Relaxed surfaces of CrSb (P63/mmc)

Miller indices refer to the conventional cell with roughly a = 4.2 Å, c = 5.5 Å. A slab's termination, or an adsorbate's site, needn't be the most stable one. Unless it was free, the lattice is the bulk crystal's, which may come from another functional.

A (10-12) slab (8 Cr and 8 Sb atoms, net moment 0.9 μB), relaxed in RPBE:
16
Lattice="4.2195 0 0 0 9.1302 0 0 0 21.5807" pbc="T T F"
Sb 2.11 8.958 7.151
Cr 0 1.588 7.538
Cr 2.11 6.226 7.601
Sb 2.11 3.463 7.769
Sb 0 6.038 9.344
Cr 0 3.261 9.627
Cr 2.11 7.857 9.717
Sb 0 0.48 10.082
Sb 2.11 3.154 11.499
Cr 0 4.907 11.864
Cr 2.11 0.374 11.954
Sb 2.11 6.727 12.237
Sb 0 0.172 13.812
Cr 2.11 2.047 14.043
Cr 0 6.539 13.98
Sb 0 3.807 14.43

A (10-12) slab with N added as an adsorbate (16 Cr, 1 N and 16 Sb atoms), relaxed in RPBE with the first 16 atoms held:
33
Lattice="8.4391 0 0 0 9.1302 0 0 0 21.5807" pbc="T T F"
Sb 2.11 8.958 5.901
Sb 6.329 8.958 5.901
Cr 0 1.588 6.288
Cr 4.22 1.588 6.288
Cr 2.11 6.226 6.351
Cr 6.329 6.226 6.351
Sb 2.11 3.463 6.519
Sb 6.329 3.463 6.519
Sb 0 6.038 8.094
Sb 4.22 6.038 8.094
Cr 0 3.261 8.377
Cr 4.22 3.261 8.377
Cr 2.11 7.857 8.467
Cr 6.329 7.857 8.467
Sb 0 0.48 8.832
Sb 4.22 0.48 8.832
Sb 2.116 3.157 10.233
Sb 6.323 3.157 10.233
Cr 0 4.934 10.607
Cr 4.22 4.911 10.637
Cr 2.112 0.385 10.703
Cr 6.328 0.385 10.703
Sb 2.127 6.731 10.999
Sb 6.312 6.731 10.999
Sb 0 0.21 12.558
Sb 4.22 0.161 12.568
Cr 0 6.579 12.668
Cr 2.167 2.053 12.81
Cr 6.272 2.053 12.81
Cr 4.22 6.533 12.793
Sb 0 3.771 13.145
Sb 4.22 3.817 13.214
N 0 5.726 14.071

A (10-12) slab (16 Cr and 16 Sb atoms, net moment 1.9 μB), relaxed in RPBE with the first 16 atoms held:
32
Lattice="8.4391 0 0 0 9.1302 0 0 0 21.5807" pbc="T T F"
Sb 2.11 8.958 5.901
Sb 6.329 8.958 5.901
Cr 0 1.588 6.288
Cr 4.22 1.588 6.288
Cr 2.11 6.226 6.351
Cr 6.329 6.226 6.351
Sb 2.11 3.463 6.519
Sb 6.329 3.463 6.519
Sb 0 6.038 8.094
Sb 4.22 6.038 8.094
Cr 0 3.261 8.377
Cr 4.22 3.261 8.377
Cr 2.11 7.857 8.467
Cr 6.329 7.857 8.467
Sb 0 0.48 8.832
Sb 4.22 0.48 8.832
Sb 2.109 3.157 10.248
Sb 6.33 3.157 10.248
Cr 0 4.911 10.617
Cr 4.22 4.91 10.617
Cr 2.109 0.378 10.704
Cr 6.33 0.378 10.704
Sb 2.109 6.73 10.986
Sb 6.33 6.73 10.986
Sb 0 0.175 12.563
Sb 4.22 0.173 12.56
Cr 0 6.542 12.734
Cr 4.22 6.542 12.73
Cr 2.11 2.05 12.793
Cr 6.329 2.05 12.793
Sb 0 3.817 13.182
Sb 4.22 3.819 13.185
